Relaxed surfaces of Pd2Li (R-3m)

Miller indices refer to the conventional cell with roughly a = 2.8 Å, c = 19.3 Å. A slab's termination, or an adsorbate's site, needn't be the most stable one. Unless it was free, the lattice is the bulk crystal's, which may come from another functional.

A (0001) slab (2 Li and 4 Pd atoms), relaxed in r2SCAN+rVV10:
6
Lattice="2.722 0 0 -1.361 2.3573 0 0 0 24.9618" pbc="T T F"
Pd 0 0 7.159
Li 0 1.572 9.201
Pd 1.361 0.786 11.31
Pd 0 1.572 13.652
Li 1.361 0.786 15.76
Pd 0 0 17.803
